Relaxed structures: Na3Sb

A uniaxial stress strained Na3Sb along [001]. Positive strain is tensile. The atoms and the rest of the lattice relaxed, so that the only stress is the imposed one.

Na3Sb (Fm-3m), relaxed in HSE06 (VASP):
{"group": "Fm-3m", "cell": {"a": 7.454}, "sites": [["Na", "4a", 0, 0, 0], ["Na", "8c", 0.25, 0.25, 0.25], ["Sb", "4b", 0, 0, 0.5]]}

Na3Sb (Fm-3m), relaxed in LDA (Quantum ESPRESSO):
{"group": "Fm-3m", "cell": {"a": 7.306}, "sites": [["Na", "4a", 0, 0, 0], ["Na", "8c", 0.25, 0.25, 0.25], ["Sb", "4b", 0, 0, 0.5]]}

Na3Sb (Fm-3m), relaxed in vdW-DF3-opt1 (Quantum ESPRESSO):
{"group": "Fm-3m", "cell": {"a": 7.425}, "sites": [["Na", "4a", 0, 0, 0], ["Na", "8c", 0.25, 0.25, 0.25], ["Sb", "4b", 0, 0, 0.5]]}

Na3Sb (Fm-3m), relaxed in TPSS (VASP):
{"group": "Fm-3m", "cell": {"a": 7.527}, "sites": [["Na", "4a", 0, 0, 0], ["Na", "8c", 0.25, 0.25, 0.25], ["Sb", "4b", 0, 0, 0.5]]}

Na3Sb (Fm-3m), relaxed in revM06 (VASP):
{"group": "Fm-3m", "cell": {"a": 7.403}, "sites": [["Na", "4a", 0, 0, 0], ["Na", "8c", 0.25, 0.25, 0.25], ["Sb", "4b", 0, 0, 0.5]]}

Na3Sb (Fm-3m), relaxed in vdW-DF-cx (SIESTA):
{"group": "Fm-3m", "cell": {"a": 7.543}, "sites": [["Na", "4a", 0, 0, 0], ["Na", "8c", 0.25, 0.25, 0.25], ["Sb", "4b", 0, 0, 0.5]]}

Na3Sb (Fm-3m), -1% uniaxial strain along [001], relaxed in HSE06 (VASP):
{"group": "I4/mmm", "cell": {"a": 5.294, "c": 7.379}, "sites": [["Na", "2a", 0, 0, 0], ["Na", "4d", 0, 0.5, 0.25], ["Sb", "2b", 0, 0, 0.5]]}

Na3Sb (Fm-3m), -1% uniaxial strain along [001], relaxed in PBEsol (VASP):
{"group": "I4/mmm", "cell": {"a": 5.281, "c": 7.361}, "sites": [["Na", "2a", 0, 0, 0], ["Na", "4d", 0, 0.5, 0.25], ["Sb", "2b", 0, 0, 0.5]]}

Na3Sb (Fm-3m), -1% uniaxial strain along [001], relaxed in r2SCAN (VASP):
{"group": "I4/mmm", "cell": {"a": 5.29, "c": 7.367}, "sites": [["Na", "2a", 0, 0, 0], ["Na", "4d", 0, 0.5, 0.25], ["Sb", "2b", 0, 0, 0.5]]}

Na3Sb (Fm-3m), -1% uniaxial strain along [001], relaxed in LDA (Quantum ESPRESSO):
{"group": "I4/mmm", "cell": {"a": 5.189, "c": 7.234}, "sites": [["Na", "2a", 0, 0, 0], ["Na", "4d", 0, 0.5, 0.25], ["Sb", "2b", 0, 0, 0.5]]}

Na3Sb (Fm-3m), -1% uniaxial strain along [001], relaxed in vdW-DF3-opt1 (Quantum ESPRESSO):
{"group": "I4/mmm", "cell": {"a": 5.273, "c": 7.351}, "sites": [["Na", "2a", 0, 0, 0], ["Na", "4d", 0, 0.5, 0.25], ["Sb", "2b", 0, 0, 0.5]]}

Na3Sb (Fm-3m), -1% uniaxial strain along [001], relaxed in TPSS (VASP):
{"group": "I4/mmm", "cell": {"a": 5.344, "c": 7.452}, "sites": [["Na", "2a", 0, 0, 0], ["Na", "4d", 0, 0.5, 0.25], ["Sb", "2b", 0, 0, 0.5]]}

Na3Sb (Fm-3m), -1% uniaxial strain along [001], relaxed in revM06 (VASP):
{"group": "I4/mmm", "cell": {"a": 5.258, "c": 7.329}, "sites": [["Na", "2a", 0, 0, 0], ["Na", "4d", 0, 0.5, 0.25], ["Sb", "2b", 0, 0, 0.5]]}

Na3Sb (Fm-3m), -1% uniaxial strain along [001], relaxed in vdW-DF-cx (SIESTA):
{"group": "I4/mmm", "cell": {"a": 5.355, "c": 7.467}, "sites": [["Na", "2a", 0, 0, 0], ["Na", "4d", 0, 0.5, 0.25], ["Sb", "2b", 0, 0, 0.5]]}

Na3Sb (Fm-3m), -0.5% uniaxial strain along [001], relaxed in HSE06 (VASP):
{"group": "I4/mmm", "cell": {"a": 5.283, "c": 7.416}, "sites": [["Na", "2a", 0, 0, 0], ["Na", "4d", 0, 0.5, 0.25], ["Sb", "2b", 0, 0, 0.5]]}

Na3Sb (Fm-3m), -0.5% uniaxial strain along [001], relaxed in PBEsol (VASP):
{"group": "I4/mmm", "cell": {"a": 5.269, "c": 7.398}, "sites": [["Na", "2a", 0, 0, 0], ["Na", "4d", 0, 0.5, 0.25], ["Sb", "2b", 0, 0, 0.5]]}

Na3Sb (Fm-3m), -0.5% uniaxial strain along [001], relaxed in r2SCAN (VASP):
{"group": "I4/mmm", "cell": {"a": 5.275, "c": 7.404}, "sites": [["Na", "2a", 0, 0, 0], ["Na", "4d", 0, 0.5, 0.25], ["Sb", "2b", 0, 0, 0.5]]}

Na3Sb (Fm-3m), -0.5% uniaxial strain along [001], relaxed in LDA (Quantum ESPRESSO):
{"group": "I4/mmm", "cell": {"a": 5.177, "c": 7.27}, "sites": [["Na", "2a", 0, 0, 0], ["Na", "4d", 0, 0.5, 0.25], ["Sb", "2b", 0, 0, 0.5]]}

Na3Sb (Fm-3m), -0.5% uniaxial strain along [001], relaxed in vdW-DF3-opt1 (Quantum ESPRESSO):
{"group": "I4/mmm", "cell": {"a": 5.262, "c": 7.388}, "sites": [["Na", "2a", 0, 0, 0], ["Na", "4d", 0, 0.5, 0.25], ["Sb", "2b", 0, 0, 0.5]]}

Na3Sb (Fm-3m), -0.5% uniaxial strain along [001], relaxed in TPSS (VASP):
{"group": "I4/mmm", "cell": {"a": 5.333, "c": 7.49}, "sites": [["Na", "2a", 0, 0, 0], ["Na", "4d", 0, 0.5, 0.25], ["Sb", "2b", 0, 0, 0.5]]}

Na3Sb (Fm-3m), -0.5% uniaxial strain along [001], relaxed in revM06 (VASP):
{"group": "I4/mmm", "cell": {"a": 5.248, "c": 7.366}, "sites": [["Na", "2a", 0, 0, 0], ["Na", "4d", 0, 0.5, 0.25], ["Sb", "2b", 0, 0, 0.5]]}

Na3Sb (Fm-3m), -0.5% uniaxial strain along [001], relaxed in vdW-DF-cx (SIESTA):
{"group": "I4/mmm", "cell": {"a": 5.344, "c": 7.505}, "sites": [["Na", "2a", 0, 0, 0], ["Na", "4d", 0, 0.5, 0.25], ["Sb", "2b", 0, 0, 0.5]]}

Na3Sb (Fm-3m), +0.5% uniaxial strain along [001], relaxed in HSE06 (VASP):
{"group": "I4/mmm", "cell": {"a": 5.26, "c": 7.491}, "sites": [["Na", "2a", 0, 0, 0], ["Na", "4d", 0, 0.5, 0.25], ["Sb", "2b", 0, 0, 0.5]]}

Na3Sb (Fm-3m), +0.5% uniaxial strain along [001], relaxed in PBEsol (VASP):
{"group": "I4/mmm", "cell": {"a": 5.246, "c": 7.472}, "sites": [["Na", "2a", 0, 0, 0], ["Na", "4d", 0, 0.5, 0.25], ["Sb", "2b", 0, 0, 0.5]]}

Na3Sb (Fm-3m), +0.5% uniaxial strain along [001], relaxed in r2SCAN (VASP):
{"group": "I4/mmm", "cell": {"a": 5.249, "c": 7.478}, "sites": [["Na", "2a", 0, 0, 0], ["Na", "4d", 0, 0.5, 0.25], ["Sb", "2b", 0, 0, 0.5]]}

Na3Sb (Fm-3m), +0.5% uniaxial strain along [001], relaxed in LDA (Quantum ESPRESSO):
{"group": "I4/mmm", "cell": {"a": 5.155, "c": 7.343}, "sites": [["Na", "2a", 0, 0, 0], ["Na", "4d", 0, 0.5, 0.25], ["Sb", "2b", 0, 0, 0.5]]}

Na3Sb (Fm-3m), +0.5% uniaxial strain along [001], relaxed in vdW-DF3-opt1 (Quantum ESPRESSO):
{"group": "I4/mmm", "cell": {"a": 5.239, "c": 7.462}, "sites": [["Na", "2a", 0, 0, 0], ["Na", "4d", 0, 0.5, 0.25], ["Sb", "2b", 0, 0, 0.5]]}

Na3Sb (Fm-3m), +0.5% uniaxial strain along [001], relaxed in TPSS (VASP):
{"group": "I4/mmm", "cell": {"a": 5.311, "c": 7.565}, "sites": [["Na", "2a", 0, 0, 0], ["Na", "4d", 0, 0.5, 0.25], ["Sb", "2b", 0, 0, 0.5]]}

Na3Sb (Fm-3m), +0.5% uniaxial strain along [001], relaxed in revM06 (VASP):
{"group": "I4/mmm", "cell": {"a": 5.226, "c": 7.44}, "sites": [["Na", "2a", 0, 0, 0], ["Na", "4d", 0, 0.5, 0.25], ["Sb", "2b", 0, 0, 0.5]]}

Na3Sb (Fm-3m), +0.5% uniaxial strain along [001], relaxed in vdW-DF-cx (SIESTA):
{"group": "I4/mmm", "cell": {"a": 5.323, "c": 7.581}, "sites": [["Na", "2a", 0, 0, 0], ["Na", "4d", 0, 0.5, 0.25], ["Sb", "2b", 0, 0, 0.5]]}

Na3Sb (Fm-3m), +1% uniaxial strain along [001], relaxed in HSE06 (VASP):
{"group": "I4/mmm", "cell": {"a": 5.248, "c": 7.528}, "sites": [["Na", "2a", 0, 0, 0], ["Na", "4d", 0, 0.5, 0.25], ["Sb", "2b", 0, 0, 0.5]]}

Na3Sb (Fm-3m), +1% uniaxial strain along [001], relaxed in PBEsol (VASP):
{"group": "I4/mmm", "cell": {"a": 5.235, "c": 7.51}, "sites": [["Na", "2a", 0, 0, 0], ["Na", "4d", 0, 0.5, 0.25], ["Sb", "2b", 0, 0, 0.5]]}

Na3Sb (Fm-3m), +1% uniaxial strain along [001], relaxed in r2SCAN (VASP):
{"group": "I4/mmm", "cell": {"a": 5.237, "c": 7.515}, "sites": [["Na", "2a", 0, 0, 0], ["Na", "4d", 0, 0.5, 0.25], ["Sb", "2b", 0, 0, 0.5]]}

Na3Sb (Fm-3m), +1% uniaxial strain along [001], relaxed in LDA (Quantum ESPRESSO):
{"group": "I4/mmm", "cell": {"a": 5.144, "c": 7.38}, "sites": [["Na", "2a", 0, 0, 0], ["Na", "4d", 0, 0.5, 0.25], ["Sb", "2b", 0, 0, 0.5]]}

Na3Sb (Fm-3m), +1% uniaxial strain along [001], relaxed in vdW-DF3-opt1 (Quantum ESPRESSO):
{"group": "I4/mmm", "cell": {"a": 5.228, "c": 7.499}, "sites": [["Na", "2a", 0, 0, 0], ["Na", "4d", 0, 0.5, 0.25], ["Sb", "2b", 0, 0, 0.5]]}

Na3Sb (Fm-3m), +1% uniaxial strain along [001], relaxed in TPSS (VASP):
{"group": "I4/mmm", "cell": {"a": 5.299, "c": 7.603}, "sites": [["Na", "2a", 0, 0, 0], ["Na", "4d", 0, 0.5, 0.25], ["Sb", "2b", 0, 0, 0.5]]}

Na3Sb (Fm-3m), +1% uniaxial strain along [001], relaxed in revM06 (VASP):
{"group": "I4/mmm", "cell": {"a": 5.215, "c": 7.477}, "sites": [["Na", "2a", 0, 0, 0], ["Na", "4d", 0, 0.5, 0.25], ["Sb", "2b", 0, 0, 0.5]]}

Na3Sb (Fm-3m), +1% uniaxial strain along [001], relaxed in vdW-DF-cx (SIESTA):
{"group": "I4/mmm", "cell": {"a": 5.313, "c": 7.618}, "sites": [["Na", "2a", 0, 0, 0], ["Na", "4d", 0, 0.5, 0.25], ["Sb", "2b", 0, 0, 0.5]]}

Na3Sb (Fm-3m), +1% uniaxial strain along [001], other dimensions held, relaxed in HSE06 (VASP):
{"group": "I4/mmm", "cell": {"a": 5.27, "c": 7.528}, "sites": [["Na", "2a", 0, 0, 0], ["Na", "4d", 0, 0.5, 0.25], ["Sb", "2b", 0, 0, 0.5]]}

Na3Sb (Fm-3m), +1% uniaxial strain along [001], other dimensions held, relaxed in PBEsol (VASP):
{"group": "I4/mmm", "cell": {"a": 5.257, "c": 7.51}, "sites": [["Na", "2a", 0, 0, 0], ["Na", "4d", 0, 0.5, 0.25], ["Sb", "2b", 0, 0, 0.5]]}

Na3Sb (Fm-3m), +1% uniaxial strain along [001], other dimensions held, relaxed in r2SCAN (VASP):
{"group": "I4/mmm", "cell": {"a": 5.262, "c": 7.515}, "sites": [["Na", "2a", 0, 0, 0], ["Na", "4d", 0, 0.5, 0.25], ["Sb", "2b", 0, 0, 0.5]]}

Na3Sb (Fm-3m), +1% uniaxial strain along [001], other dimensions held, relaxed in LDA (Quantum ESPRESSO):
{"group": "I4/mmm", "cell": {"a": 5.167, "c": 7.38}, "sites": [["Na", "2a", 0, 0, 0], ["Na", "4d", 0, 0.5, 0.25], ["Sb", "2b", 0, 0, 0.5]]}

Na3Sb (Fm-3m), +1% uniaxial strain along [001], other dimensions held, relaxed in vdW-DF3-opt1 (Quantum ESPRESSO):
{"group": "I4/mmm", "cell": {"a": 5.25, "c": 7.499}, "sites": [["Na", "2a", 0, 0, 0], ["Na", "4d", 0, 0.5, 0.25], ["Sb", "2b", 0, 0, 0.5]]}

Na3Sb (Fm-3m), +1% uniaxial strain along [001], other dimensions held, relaxed in TPSS (VASP):
{"group": "I4/mmm", "cell": {"a": 5.323, "c": 7.603}, "sites": [["Na", "2a", 0, 0, 0], ["Na", "4d", 0, 0.5, 0.25], ["Sb", "2b", 0, 0, 0.5]]}

Na3Sb (Fm-3m), +1% uniaxial strain along [001], other dimensions held, relaxed in revM06 (VASP):
{"group": "I4/mmm", "cell": {"a": 5.235, "c": 7.477}, "sites": [["Na", "2a", 0, 0, 0], ["Na", "4d", 0, 0.5, 0.25], ["Sb", "2b", 0, 0, 0.5]]}

Na3Sb (Fm-3m), +1% uniaxial strain along [001], other dimensions held, relaxed in vdW-DF-cx (SIESTA):
{"group": "I4/mmm", "cell": {"a": 5.334, "c": 7.618}, "sites": [["Na", "2a", 0, 0, 0], ["Na", "4d", 0, 0.5, 0.25], ["Sb", "2b", 0, 0, 0.5]]}
